Relaxed structures: MgScSe2I

Films of MgScSe2I with (100) faces were cut to different thicknesses. Each has the bulk's composition, and bare surfaces. Indices refer to the conventional cell of the ordered crystal (I-4m2). The in-plane lattice was held at the bulk's, and all atoms relaxed.

The (100) surface of MgScSe2I (I-4m2), 4.3 Å film, relaxed in PBEsol (VASP):
10
Lattice="15.9361 0 0 0 4.2603 0 0 0 15.1314" pbc="T T F"
I 10.889 0 5.758
Se 1.839 0 6.184
Sc 0.816 2.13 7.278
Se 6.413 0 7.4
Mg 11.916 2.13 7.454
Mg 3.948 0 7.678
Se 14.381 2.13 7.731
Sc 8.784 0 7.853
Se 9.807 2.13 8.948
I 2.921 2.13 9.373

The (100) surface of MgScSe2I (I-4m2), 6.4 Å film, relaxed in PBEsol (VASP):
15
Lattice="15.9361 0 0 0 4.2603 0 0 0 17.2629" pbc="T T F"
I 13.739 0 5.412
Se 1.292 0 5.938
Sc 15.66 2.13 6.318
Se 6.196 0 6.593
Mg 3.778 0 6.819
Sc 7.623 0 8.631
I 2.806 2.13 8.631
Se 9.422 2.13 8.631
Mg 11.88 2.13 8.631
Se 14.428 2.13 8.631
Mg 3.778 0 10.444
Se 6.196 0 10.67
Sc 15.66 2.13 10.945
Se 1.292 0 11.325
I 13.739 0 11.85

The (100) surface of MgScSe2I (I-4m2), 8.5 Å film, relaxed in PBEsol (VASP):
20
Lattice="15.9361 0 0 0 4.2603 0 0 0 19.3943" pbc="T T F"
Se 6.074 0 6.33
I 13.37 0 6.26
Se 1.217 0 6.58
Sc 15.661 2.13 7.039
Mg 3.799 0 7.234
Se 9.57 2.13 7.478
Sc 8.008 0 7.85
Mg 12.1 2.13 8.241
I 3.251 2.13 9.167
Se 14.599 2.13 9.281
Se 6.631 0 10.113
I 11.219 0 10.227
Mg 4.132 0 11.153
Sc 0.039 2.13 11.545
Se 1.602 0 11.916
Mg 11.767 2.13 12.16
Sc 7.693 0 12.355
Se 9.185 2.13 12.814
I 5.402 2.13 13.134
Se 14.042 2.13 13.064
